Relaxed structures from a DFT study of 1,2,4-triazole adsorbed on amorphous HfO2 with 6.7 OH per nm²

They can include metastable forms and reference structures, such as a clean host or a free molecule. Learned potentials proposed many of the starting structures, and made any amorphous part.

A slab (C2H17Hf28N3O63), relaxed in r2SCAN+rVV10 with the first 49 atoms held:
113
Lattice="11.0452 0 0 -0.3012 10.8186 0 0 0 34" pbc="T T F"
H 3.936 6.808 5
O 4.146 7.473 5.655
H 0.503 1.544 6.021
H 2.618 3.776 6.006
O 1.034 0.885 6.479
O 1.971 3.436 6.627
H 6.892 8.544 6.691
O 1.544 9.102 6.869
O 9.528 8.735 7.066
Hf 3.057 7.979 7.209
H 4.377 10.627 7.22
O 2.018 6.307 7.3
O 4.565 9.685 7.311
O 6.901 8.257 7.61
Hf -0.088 9.996 7.559
O 10.165 4.413 7.75
Hf 2.333 1.742 7.914
O 4.261 1.958 7.916
Hf 1.026 4.792 7.981
H 6.879 6.044 7.958
O 9.872 0.572 8.287
O 6.962 5.309 8.578
O 7.571 2.533 8.751
Hf 8.725 8.243 8.782
O 1.72 0.124 8.932
Hf 5.617 9.168 9.042
O 1.548 3.061 9.13
Hf 8.717 4.309 9.109
O 3.958 7.954 9.117
Hf 5.618 2.347 9.356
O 9.403 6.454 9.389
O 10.53 9.066 9.431
O 5.564 0.263 9.567
Hf 8.797 1.012 9.78
O 7.66 9.826 9.836
O 0.983 5.385 9.872
O 5.046 4.194 9.951
O 6.887 7.56 9.973
O 9.74 2.813 10.215
Hf 6.206 5.764 10.69
O 1.466 8.172 10.661
Hf 0.733 10.249 10.7
Hf -0.152 6.857 10.828
Hf 0.517 3.438 10.92
O 7.726 4.499 10.956
O 4.279 2.079 11.061
O 6.846 1.814 11.203
Hf 3.387 7.977 11.179
O 5.192 9.052 11.168
O 9.988 0.153 11.23
O 0.995 1.485 11.344
O 4.175 6.112 11.332
O 2.796 10.168 11.546
Hf 5.177 0.298 11.635
O 10.297 5.037 11.594
Hf 4.03 3.995 11.785
O 9.396 8.09 11.796
Hf 7.369 8.72 11.77
O 2.083 3.89 12.169
O 6.727 6.895 12.476
Hf 7.492 3.129 12.586
O 5.787 4.256 12.606
O 6.676 10.469 12.555
O 0.451 9.895 12.722
O 0.387 6.872 12.919
Hf 10.782 1.055 12.965
O 8.847 1.695 13.167
O -0.085 3.146 13.232
O 3.016 8.113 13.244
O 4.401 0.184 13.509
Hf 10.236 5.148 13.578
Hf 10.151 8.58 13.744
Hf 2.241 10.076 13.745
O 8.291 4.688 13.805
O 7.949 8.757 13.864
H 5.834 4.815 13.953
O 3.223 5.231 14.02
O 1.552 1.222 14.079
Hf 7.949 0.172 14.235
O 6.579 1.928 14.153
O 3.904 2.877 14.231
Hf 1.852 3.309 14.157
Hf 7.423 6.687 14.375
Hf 1.926 6.804 14.379
O 9.655 10.503 14.369
O 9.46 6.821 14.634
O 0.764 5.043 14.806
O 5.926 5.235 14.884
O 0.989 8.619 14.863
Hf 4.904 1.328 15.057
O 3.099 10.679 15.698
O 6.123 10.652 15.654
Hf 4.166 4.687 15.79
H 7.361 3.069 15.893
H 5.999 9.72 15.905
N 8.827 1.643 16.007
O 6.629 7.596 15.968
O 2.393 3.516 16.23
O 2.96 6.467 16.172
N 8.283 2.847 16.265
H 10.764 0.944 16.428
C 10.057 1.754 16.498
H 6.038 7.092 16.547
H 2.505 10.695 16.452
O 5.101 2.814 16.592
H 1.655 3.898 16.724
C 9.187 3.626 16.865
N 10.324 2.963 17.039
H 3.132 6.903 17.01
H 8.995 4.65 17.145
H 5.061 2.737 17.547
O 4.873 5.511 17.509
H 5.6 5.128 18.003

A slab (C2H17Hf28N3O63), relaxed in r2SCAN+rVV10 with the first 49 atoms held:
113
Lattice="11.0452 0 0 -0.3012 10.8186 0 0 0 34" pbc="T T F"
H 3.936 6.808 5
O 4.146 7.473 5.655
H 0.503 1.544 6.021
H 2.618 3.776 6.006
O 1.034 0.885 6.479
O 1.971 3.436 6.627
H 6.892 8.544 6.691
O 1.544 9.102 6.869
O 9.528 8.735 7.066
Hf 3.057 7.979 7.209
H 4.377 10.627 7.22
O 2.018 6.307 7.3
O 4.565 9.685 7.311
O 6.901 8.257 7.61
Hf -0.088 9.996 7.559
O 10.165 4.413 7.75
Hf 2.333 1.742 7.914
O 4.261 1.958 7.916
Hf 1.026 4.792 7.981
H 6.879 6.044 7.958
O 9.872 0.572 8.287
O 6.962 5.309 8.578
O 7.571 2.533 8.751
Hf 8.725 8.243 8.782
O 1.72 0.124 8.932
Hf 5.617 9.168 9.042
O 1.548 3.061 9.13
Hf 8.717 4.309 9.109
O 3.958 7.954 9.117
Hf 5.618 2.347 9.356
O 9.403 6.454 9.389
O 10.53 9.066 9.431
O 5.564 0.263 9.567
Hf 8.797 1.012 9.78
O 7.66 9.826 9.836
O 0.983 5.385 9.872
O 5.046 4.194 9.951
O 6.887 7.56 9.973
O 9.74 2.813 10.215
Hf 6.206 5.764 10.69
O 1.466 8.172 10.661
Hf 0.733 10.249 10.7
Hf -0.152 6.857 10.828
Hf 0.517 3.438 10.92
O 7.726 4.499 10.956
O 4.279 2.079 11.061
O 6.846 1.814 11.203
Hf 3.387 7.977 11.179
O 5.192 9.052 11.168
O 9.989 0.153 11.229
O 0.995 1.486 11.343
O 4.173 6.113 11.332
O 2.793 10.167 11.548
Hf 5.184 0.301 11.639
O 10.295 5.037 11.592
Hf 4.03 3.991 11.787
O 9.397 8.089 11.8
Hf 7.37 8.72 11.771
O 2.08 3.897 12.167
O 6.727 6.898 12.477
Hf 7.489 3.129 12.587
O 5.789 4.267 12.601
O 6.683 10.467 12.557
O 0.448 9.894 12.723
O 0.385 6.87 12.922
Hf 10.782 1.055 12.962
O 8.85 1.7 13.167
O -0.085 3.149 13.229
O 3.01 8.111 13.248
O 4.401 0.174 13.509
Hf 10.235 5.148 13.574
Hf 10.149 8.582 13.747
Hf 2.242 10.078 13.743
O 8.292 4.69 13.81
H 5.826 4.831 13.939
O 7.949 8.756 13.871
O 3.21 5.236 14.024
O 1.552 1.223 14.076
O 6.563 1.915 14.112
Hf 7.947 0.185 14.241
O 3.904 2.884 14.201
Hf 1.85 3.309 14.154
Hf 7.425 6.692 14.376
Hf 1.918 6.807 14.383
O 9.653 10.508 14.369
O 9.464 6.819 14.644
O 0.752 5.04 14.82
O 5.913 5.254 14.871
O 0.982 8.621 14.869
Hf 4.905 1.341 15.045
O 3.097 10.69 15.696
O 6.12 10.666 15.657
Hf 4.166 4.694 15.784
H 5.989 9.738 15.914
N 8.825 1.683 16.012
H 7.399 3.293 16.008
O 6.66 7.577 15.997
O 2.404 3.507 16.222
O 2.955 6.468 16.178
C 8.376 2.908 16.252
H 10.779 0.872 16.394
H 2.495 10.729 16.443
C 10.112 1.715 16.467
O 5.066 2.813 16.59
H 6.057 7.075 16.565
H 1.66 3.875 16.715
N 9.353 3.62 16.821
N 10.478 2.878 16.966
H 3.14 6.909 17.01
H 9.358 4.598 17.064
H 4.978 2.724 17.541
O 4.873 5.513 17.509
H 5.594 5.11 17.997

A slab (C2H17Hf28N3O63), relaxed in r2SCAN+rVV10 with the first 49 atoms held:
113
Lattice="11.0452 0 0 -0.3012 10.8186 0 0 0 34" pbc="T T F"
H 3.936 6.808 5
O 4.146 7.473 5.655
H 0.503 1.544 6.021
H 2.618 3.776 6.006
O 1.034 0.885 6.479
O 1.971 3.436 6.627
H 6.892 8.544 6.691
O 1.544 9.102 6.869
O 9.528 8.735 7.066
Hf 3.057 7.979 7.209
H 4.377 10.627 7.22
O 2.018 6.307 7.3
O 4.565 9.685 7.311
O 6.901 8.257 7.61
Hf -0.088 9.996 7.559
O 10.165 4.413 7.75
Hf 2.333 1.742 7.914
O 4.261 1.958 7.916
Hf 1.026 4.792 7.981
H 6.879 6.044 7.958
O 9.872 0.572 8.287
O 6.962 5.309 8.578
O 7.571 2.533 8.751
Hf 8.725 8.243 8.782
O 1.72 0.124 8.932
Hf 5.617 9.168 9.042
O 1.548 3.061 9.13
Hf 8.717 4.309 9.109
O 3.958 7.954 9.117
Hf 5.618 2.347 9.356
O 9.403 6.454 9.389
O 10.53 9.066 9.431
O 5.564 0.263 9.567
Hf 8.797 1.012 9.78
O 7.66 9.826 9.836
O 0.983 5.385 9.872
O 5.046 4.194 9.951
O 6.887 7.56 9.973
O 9.74 2.813 10.215
Hf 6.206 5.764 10.69
O 1.466 8.172 10.661
Hf 0.733 10.249 10.7
Hf -0.152 6.857 10.828
Hf 0.517 3.438 10.92
O 7.726 4.499 10.956
O 4.279 2.079 11.061
O 6.846 1.814 11.203
Hf 3.387 7.977 11.179
O 5.192 9.052 11.168
O 9.966 0.169 11.261
O 0.99 1.487 11.346
O 4.172 6.119 11.342
Hf 5.158 0.299 11.636
O 10.286 5.042 11.587
O 2.791 10.19 11.556
Hf 7.385 8.692 11.745
Hf 4.033 3.97 11.809
O 9.412 8.094 11.805
O 2.073 3.955 12.157
O 6.743 6.894 12.466
O 6.703 10.46 12.481
Hf 7.489 3.143 12.589
O 5.803 4.296 12.593
O 0.45 9.911 12.733
O 0.399 6.865 12.919
Hf 10.786 1.067 12.992
O -0.065 3.166 13.207
O 3.013 8.123 13.247
O 8.861 1.74 13.262
O 4.469 0.097 13.539
Hf 10.24 5.149 13.566
O 8.297 4.72 13.801
Hf 10.161 8.61 13.759
Hf 2.258 10.101 13.76
H 5.788 4.924 13.886
O 7.937 8.762 13.854
O 6.55 1.888 14.039
O 3.882 2.838 13.989
Hf 7.899 0.153 14.134
O 1.56 1.235 14.068
Hf 1.859 3.328 14.134
O 3.205 5.237 14.067
Hf 7.457 6.705 14.379
Hf 1.926 6.824 14.376
O 9.615 10.529 14.394
O 9.5 6.84 14.642
O 5.872 5.373 14.81
O 0.751 5.05 14.852
O 0.99 8.639 14.867
Hf 4.884 1.435 15.012
O 6.543 0.009 15.725
O 3.099 10.79 15.703
Hf 4.216 4.787 15.826
O 6.825 7.522 16.088
H 6.107 9.942 16.097
O 2.532 3.452 16.173
O 2.935 6.523 16.199
H 2.764 0.118 16.41
H 10.476 5.105 16.442
O 5.185 2.962 16.454
N 10.015 3.122 16.594
H 6.171 7.063 16.639
N 9.755 4.443 16.721
H 6.104 3.106 16.791
H 1.839 3.711 16.788
H 8.698 1.509 16.905
C 8.845 2.579 16.876
C 8.472 4.641 17.042
H 3.105 7.013 17.006
N 7.859 3.472 17.156
H 8.031 5.622 17.169
O 4.947 5.653 17.501
H 5.512 5.127 18.073
